Relaxed structures from a DFT study of HF adsorbed on hydroxylated wurtzite ZnO(10-10), with 3.0 terminal OH, 3.0 bridging OH and 3.0 H2O per nm²

They can include metastable forms and reference structures, such as a clean host or a free molecule. Learned potentials proposed many of the starting structures, and made any amorphous part.

A slab (FH33O80Zn64), relaxed in r2SCAN+rVV10 with the first 88 atoms held:
178
Lattice="12.9027 0 0 0 10.3924 0 0 0 31" pbc="T T F"
H 1.854 4.167 5.003
H 8.318 4.17 5.008
H 1.847 9.373 5
H 8.319 9.37 5.009
H 6.069 4.037 5.57
H 12.515 4.037 5.569
H 6.075 9.238 5.571
H 12.517 9.236 5.568
O 1.286 4.003 5.761
O 5.088 4.026 5.765
O 7.744 4.007 5.762
O 11.533 4.026 5.764
O 1.282 9.206 5.76
O 5.092 9.226 5.764
O 7.747 9.205 5.763
O 11.533 9.224 5.76
H 4.942 3.122 6.176
H 11.389 3.121 6.174
H 4.946 8.321 6.171
H 11.388 8.32 6.169
H 1.544 2.453 6.562
H 7.999 2.456 6.565
H 1.546 7.647 6.561
H 8.002 7.651 6.565
O 4.84 1.925 7.349
O 11.291 1.925 7.347
Zn 1.596 5.087 7.326
Zn 8.048 5.091 7.327
O 4.841 7.121 7.347
O 11.292 7.121 7.347
Zn 1.595 10.286 7.326
Zn 8.048 10.287 7.33
Zn 4.858 0.016 7.388
Zn 11.307 0.016 7.384
O 1.598 1.899 7.387
O 8.049 1.902 7.389
Zn 4.857 5.213 7.388
Zn 11.308 5.212 7.388
O 1.599 7.095 7.386
O 8.051 7.097 7.39
Zn 3.285 2.573 8.286
Zn 6.37 2.577 8.334
Zn 9.738 2.574 8.288
Zn 12.822 2.575 8.333
O 3.223 4.545 8.29
O 9.675 4.546 8.292
Zn 3.287 7.769 8.285
Zn 6.372 7.772 8.333
Zn 9.739 7.77 8.288
Zn 12.823 7.772 8.332
O 3.223 9.742 8.289
O 9.676 9.742 8.292
O 0.008 4.541 8.365
O 6.46 4.542 8.366
O 0.007 9.737 8.365
O 6.46 9.737 8.367
O 3.217 1.942 10.145
O 9.669 1.943 10.146
O 3.217 7.139 10.144
O 9.669 7.139 10.147
O 0 1.941 10.18
O 6.451 1.942 10.181
Zn 0.002 5.164 10.217
Zn 3.221 5.161 10.169
Zn 6.453 5.164 10.218
Zn 9.673 5.161 10.171
O 0 7.138 10.18
O 6.451 7.138 10.181
Zn 0.001 10.359 10.217
Zn 3.221 10.357 10.169
Zn 6.452 10.36 10.218
Zn 9.673 10.357 10.171
Zn 1.617 2.58 11.08
Zn 4.825 2.575 11.082
Zn 8.068 2.58 11.08
Zn 11.278 2.576 11.082
O 1.624 4.546 11.136
O 4.824 4.545 11.131
O 8.075 4.546 11.136
O 11.277 4.545 11.132
Zn 1.617 7.777 11.079
Zn 4.826 7.771 11.081
Zn 8.068 7.777 11.08
Zn 11.279 7.772 11.082
O 1.623 9.742 11.136
O 4.824 9.74 11.131
O 8.075 9.743 11.136
O 11.276 9.74 11.132
O 1.603 7.159 12.947
O 1.588 1.964 12.957
O 4.837 1.958 12.954
O 8.052 1.961 12.956
O 11.289 1.962 12.961
Zn 1.615 5.19 12.986
Zn 4.838 5.184 12.985
Zn 8.053 5.193 12.986
Zn 11.29 5.182 12.985
O 4.843 7.156 12.955
O 8.047 7.163 12.951
O 11.289 7.158 12.958
Zn 1.617 10.389 12.984
Zn 4.845 10.378 12.985
Zn 8.066 10.385 12.993
Zn 11.285 10.386 12.981
Zn 3.213 2.583 13.88
Zn 6.444 2.581 13.911
Zn 9.667 2.579 13.892
Zn 12.892 2.581 13.929
O 0.006 4.554 13.911
O 3.222 4.555 13.905
O 6.451 4.559 13.926
O 9.665 4.55 13.89
Zn 0.003 7.776 13.901
Zn 3.219 7.779 13.882
Zn 6.446 7.775 13.92
Zn 9.663 7.791 13.87
O -0.001 9.755 13.913
O 3.224 9.752 13.9
O 6.459 9.753 13.927
O 9.68 9.765 13.935
Zn 12.891 0.012 15.748
O 3.194 1.961 15.724
Zn 9.726 5.191 15.73
O 3.209 7.147 15.723
O 9.636 7.162 15.714
Zn 9.719 0.019 15.781
O 6.43 1.961 15.782
O 9.66 1.966 15.753
O 12.861 1.97 15.82
Zn 3.296 5.183 15.756
Zn 6.372 5.188 15.787
Zn 12.862 5.18 15.769
O 0.016 7.156 15.772
O 6.441 7.16 15.794
Zn 3.307 10.39 15.75
Zn 6.383 10.381 15.788
Zn 4.799 2.624 16.706
Zn 11.247 2.672 16.745
O 1.62 4.497 16.699
O 4.83 4.532 16.734
O 8.062 4.516 16.688
O 11.284 4.588 16.681
Zn 11.27 7.706 16.668
Zn 4.806 7.823 16.706
O 1.622 9.702 16.662
O 4.835 9.731 16.73
O 8.072 9.713 16.713
O 11.302 9.66 16.682
Zn 1.608 2.491 16.793
Zn 8.043 2.517 16.762
Zn 1.626 7.709 16.772
Zn 8.056 7.706 16.776
H 1.662 5.058 17.521
H 8.116 5.074 17.513
H 1.674 10.272 17.486
H 8.096 10.284 17.533
H 11.645 9.98 17.681
H 4.735 0.537 17.922
H 4.724 5.734 17.921
H 11.17 5.704 17.912
O 1.95 1.364 18.302
O 4.586 1.44 18.328
O 8.279 1.415 18.322
O 1.921 6.607 18.317
O 4.572 6.639 18.324
O 8.372 6.605 18.321
O 11.03 6.611 18.324
H 3.607 1.435 18.542
H 3.589 6.646 18.516
H 10.05 6.631 18.525
H 9.896 1.786 18.643
O 10.855 2.049 18.58
F 12.235 10.389 18.722
H 11.402 1.224 18.78
H 1.24 1.274 18.948
H 7.656 1.561 19.039
H 1.362 6.789 19.078
H 7.814 6.762 19.087

A slab (FH33O80Zn64), relaxed in r2SCAN+rVV10 with the first 88 atoms held:
178
Lattice="12.9027 0 0 0 10.3924 0 0 0 31" pbc="T T F"
H 1.854 4.167 5.003
H 8.318 4.17 5.008
H 1.847 9.373 5
H 8.319 9.37 5.009
H 6.069 4.037 5.57
H 12.515 4.037 5.569
H 6.075 9.238 5.571
H 12.517 9.236 5.568
O 1.286 4.003 5.761
O 5.088 4.026 5.765
O 7.744 4.007 5.762
O 11.533 4.026 5.764
O 1.282 9.206 5.76
O 5.092 9.226 5.764
O 7.747 9.205 5.763
O 11.533 9.224 5.76
H 4.942 3.122 6.176
H 11.389 3.121 6.174
H 4.946 8.321 6.171
H 11.388 8.32 6.169
H 1.544 2.453 6.562
H 7.999 2.456 6.565
H 1.546 7.647 6.561
H 8.002 7.651 6.565
O 4.84 1.925 7.349
O 11.291 1.925 7.347
Zn 1.596 5.087 7.326
Zn 8.048 5.091 7.327
O 4.841 7.121 7.347
O 11.292 7.121 7.347
Zn 1.595 10.286 7.326
Zn 8.048 10.287 7.33
Zn 4.858 0.016 7.388
Zn 11.307 0.016 7.384
O 1.598 1.899 7.387
O 8.049 1.902 7.389
Zn 4.857 5.213 7.388
Zn 11.308 5.212 7.388
O 1.599 7.095 7.386
O 8.051 7.097 7.39
Zn 3.285 2.573 8.286
Zn 6.37 2.577 8.334
Zn 9.738 2.574 8.288
Zn 12.822 2.575 8.333
O 3.223 4.545 8.29
O 9.675 4.546 8.292
Zn 3.287 7.769 8.285
Zn 6.372 7.772 8.333
Zn 9.739 7.77 8.288
Zn 12.823 7.772 8.332
O 3.223 9.742 8.289
O 9.676 9.742 8.292
O 0.008 4.541 8.365
O 6.46 4.542 8.366
O 0.007 9.737 8.365
O 6.46 9.737 8.367
O 3.217 1.942 10.145
O 9.669 1.943 10.146
O 3.217 7.139 10.144
O 9.669 7.139 10.147
O 0 1.941 10.18
O 6.451 1.942 10.181
Zn 0.002 5.164 10.217
Zn 3.221 5.161 10.169
Zn 6.453 5.164 10.218
Zn 9.673 5.161 10.171
O 0 7.138 10.18
O 6.451 7.138 10.181
Zn 0.001 10.359 10.217
Zn 3.221 10.357 10.169
Zn 6.452 10.36 10.218
Zn 9.673 10.357 10.171
Zn 1.617 2.58 11.08
Zn 4.825 2.575 11.082
Zn 8.068 2.58 11.08
Zn 11.278 2.576 11.082
O 1.624 4.546 11.136
O 4.824 4.545 11.131
O 8.075 4.546 11.136
O 11.277 4.545 11.132
Zn 1.617 7.777 11.079
Zn 4.826 7.771 11.081
Zn 8.068 7.777 11.08
Zn 11.279 7.772 11.082
O 1.623 9.742 11.136
O 4.824 9.74 11.131
O 8.075 9.743 11.136
O 11.276 9.74 11.132
O 8.054 7.157 12.949
O 1.598 1.962 12.953
O 4.845 1.959 12.952
O 8.048 1.965 12.953
O 11.288 1.957 12.952
Zn 1.608 5.189 12.99
Zn 4.839 5.184 12.986
Zn 8.056 5.188 12.991
Zn 11.286 5.184 12.985
O 1.6 7.158 12.957
O 4.841 7.157 12.959
O 11.298 7.156 12.961
Zn 1.608 10.383 12.991
Zn 4.84 10.379 12.982
Zn 8.06 10.39 12.988
Zn 11.29 10.377 12.983
Zn 3.221 2.597 13.861
Zn 6.448 2.58 13.917
Zn 9.667 2.582 13.88
Zn 12.893 2.59 13.902
O 3.221 4.569 13.918
O 6.449 4.558 13.93
O 9.669 4.555 13.904
O 12.901 4.566 13.927
Zn 0 7.763 13.928
Zn 3.218 7.766 13.888
Zn 6.455 7.782 13.904
Zn 9.67 7.78 13.877
O -0.001 9.739 13.915
O 3.223 9.738 13.896
O 6.454 9.76 13.928
O 9.671 9.752 13.904
Zn 3.322 0.005 15.73
O 3.242 1.963 15.701
O 9.656 1.957 15.726
O 9.669 7.154 15.723
Zn 6.39 0.007 15.786
O 6.445 1.978 15.797
O 12.869 1.954 15.767
Zn 3.278 5.18 15.781
Zn 6.379 5.187 15.788
Zn 9.749 5.188 15.752
Zn 12.833 5.176 15.798
O 0.023 7.156 15.826
O 3.206 7.151 15.755
O 6.459 7.159 15.774
Zn 9.747 10.386 15.751
Zn 12.806 10.382 15.765
O 1.607 4.458 16.649
O 1.616 9.78 16.65
Zn 1.618 2.454 16.693
Zn 11.261 2.634 16.708
Zn 4.818 2.652 16.711
O 8.065 4.516 16.693
O 11.278 4.54 16.733
Zn 1.632 7.778 16.737
Zn 4.839 7.841 16.67
Zn 11.267 7.816 16.713
O 4.839 9.744 16.728
O 8.067 9.71 16.693
O 11.278 9.724 16.73
Zn 8.074 2.513 16.768
O 4.829 4.565 16.76
Zn 8.077 7.704 16.756
H 8.117 5.079 17.514
H 1.661 10.33 17.481
H 8.119 10.265 17.517
H 1.565 4.701 17.619
H 11.18 0.534 17.909
H 4.725 0.559 17.916
H 4.744 5.752 17.92
H 11.192 5.746 17.96
O 1.927 1.431 18.3
O 8.375 1.417 18.324
O 11.032 1.437 18.317
O 4.573 1.461 18.321
O 8.368 6.615 18.317
O 4.725 6.675 18.326
O 11.022 6.654 18.339
H 10.051 1.448 18.515
H 3.585 1.474 18.499
H 10.038 6.654 18.522
O 2.018 7.324 18.604
H 3.815 6.824 18.661
H 1.663 6.147 18.943
H 7.811 1.582 19.084
H 1.386 1.679 19.055
F 1.448 5.103 19.09
H 7.78 6.769 19.061
H 1.674 7.952 19.245

A slab (FH33O80Zn64), relaxed in r2SCAN+rVV10 with the first 88 atoms held:
178
Lattice="12.9027 0 0 0 10.3924 0 0 0 31" pbc="T T F"
H 1.854 4.167 5.003
H 8.318 4.17 5.008
H 1.847 9.373 5
H 8.319 9.37 5.009
H 6.069 4.037 5.57
H 12.515 4.037 5.569
H 6.075 9.238 5.571
H 12.517 9.236 5.568
O 1.286 4.003 5.761
O 5.088 4.026 5.765
O 7.744 4.007 5.762
O 11.533 4.026 5.764
O 1.282 9.206 5.76
O 5.092 9.226 5.764
O 7.747 9.205 5.763
O 11.533 9.224 5.76
H 4.942 3.122 6.176
H 11.389 3.121 6.174
H 4.946 8.321 6.171
H 11.388 8.32 6.169
H 1.544 2.453 6.562
H 7.999 2.456 6.565
H 1.546 7.647 6.561
H 8.002 7.651 6.565
O 4.84 1.925 7.349
O 11.291 1.925 7.347
Zn 1.596 5.087 7.326
Zn 8.048 5.091 7.327
O 4.841 7.121 7.347
O 11.292 7.121 7.347
Zn 1.595 10.286 7.326
Zn 8.048 10.287 7.33
Zn 4.858 0.016 7.388
Zn 11.307 0.016 7.384
O 1.598 1.899 7.387
O 8.049 1.902 7.389
Zn 4.857 5.213 7.388
Zn 11.308 5.212 7.388
O 1.599 7.095 7.386
O 8.051 7.097 7.39
Zn 3.285 2.573 8.286
Zn 6.37 2.577 8.334
Zn 9.738 2.574 8.288
Zn 12.822 2.575 8.333
O 3.223 4.545 8.29
O 9.675 4.546 8.292
Zn 3.287 7.769 8.285
Zn 6.372 7.772 8.333
Zn 9.739 7.77 8.288
Zn 12.823 7.772 8.332
O 3.223 9.742 8.289
O 9.676 9.742 8.292
O 0.008 4.541 8.365
O 6.46 4.542 8.366
O 0.007 9.737 8.365
O 6.46 9.737 8.367
O 3.217 1.942 10.145
O 9.669 1.943 10.146
O 3.217 7.139 10.144
O 9.669 7.139 10.147
O 0 1.941 10.18
O 6.451 1.942 10.181
Zn 0.002 5.164 10.217
Zn 3.221 5.161 10.169
Zn 6.453 5.164 10.218
Zn 9.673 5.161 10.171
O 0 7.138 10.18
O 6.451 7.138 10.181
Zn 0.001 10.359 10.217
Zn 3.221 10.357 10.169
Zn 6.452 10.36 10.218
Zn 9.673 10.357 10.171
Zn 1.617 2.58 11.08
Zn 4.825 2.575 11.082
Zn 8.068 2.58 11.08
Zn 11.278 2.576 11.082
O 1.624 4.546 11.136
O 4.824 4.545 11.131
O 8.075 4.546 11.136
O 11.277 4.545 11.132
Zn 1.617 7.777 11.079
Zn 4.826 7.771 11.081
Zn 8.068 7.777 11.08
Zn 11.279 7.772 11.082
O 1.623 9.742 11.136
O 4.824 9.74 11.131
O 8.075 9.743 11.136
O 11.276 9.74 11.132
O 1.6 1.961 12.95
O 1.583 7.16 12.95
O 4.829 7.152 12.947
O 4.843 1.962 12.955
O 8.056 1.964 12.953
O 11.292 1.957 12.953
Zn 1.617 5.192 12.982
Zn 4.85 5.18 12.987
Zn 8.062 5.191 12.991
Zn 11.292 5.185 12.985
O 8.06 7.161 12.957
O 11.277 7.159 12.974
Zn 1.603 10.386 12.988
Zn 4.836 10.384 12.98
Zn 8.07 10.385 12.992
Zn 11.287 10.375 12.986
Zn 3.217 2.582 13.874
Zn 6.452 2.588 13.906
Zn 9.674 2.601 13.874
Zn 12.9 2.57 13.915
O 0.011 4.548 13.904
O 3.226 4.554 13.898
O 6.46 4.563 13.937
O 9.675 4.576 13.919
Zn 3.205 7.784 13.861
Zn 6.442 7.777 13.882
Zn 9.662 7.762 13.929
Zn 12.891 7.78 13.923
O 9.676 9.733 13.907
O -0.001 9.755 13.929
O 3.218 9.755 13.901
O 6.451 9.754 13.912
Zn 3.288 0.008 15.746
Zn 9.779 0.003 15.744
O 3.213 1.97 15.725
O 9.684 1.96 15.71
Zn 3.309 5.186 15.741
Zn 12.868 5.19 15.75
O 3.187 7.148 15.704
O 6.42 7.145 15.747
Zn 6.363 0.021 15.76
O 0.005 1.948 15.787
O 6.435 1.985 15.784
Zn 6.418 5.171 15.812
Zn 9.741 5.184 15.784
O 9.598 7.161 15.822
O 12.884 7.162 15.8
Zn 12.833 10.367 15.795
Zn 4.789 7.841 16.624
O 8.068 9.789 16.637
Zn 8.082 2.486 16.74
Zn 4.814 2.645 16.71
Zn 11.28 2.623 16.7
O 1.631 4.514 16.688
O 8.083 4.484 16.706
O 11.321 4.528 16.681
O 4.838 4.558 16.743
Zn 7.99 7.8 16.711
O 1.622 9.704 16.696
O 4.829 9.742 16.712
O 11.287 9.711 16.743
Zn 1.619 2.506 16.762
Zn 1.611 7.697 16.767
Zn 11.254 7.804 16.764
H 1.693 5.07 17.51
H 1.67 10.26 17.519
H 8.11 10.31 17.485
H 8.293 4.847 17.626
H 11.379 5.646 17.813
H 4.732 0.55 17.917
H 11.188 0.541 17.927
H 4.763 5.742 17.86
O 1.928 1.42 18.322
O 8.403 1.422 18.31
O 11.042 1.449 18.319
O 4.579 1.452 18.32
O 11.241 6.52 18.313
O 2.001 6.628 18.323
O 4.652 6.656 18.285
H 3.596 1.458 18.514
H 10.054 1.465 18.505
H 3.676 6.682 18.52
O 7.478 7.481 18.604
H 10.345 6.329 18.695
H 6.542 7.268 18.744
F 8.885 5.554 18.841
H 8.03 6.635 18.854
H 1.361 1.582 19.081
H 7.867 1.614 19.085
H 1.425 6.761 19.081
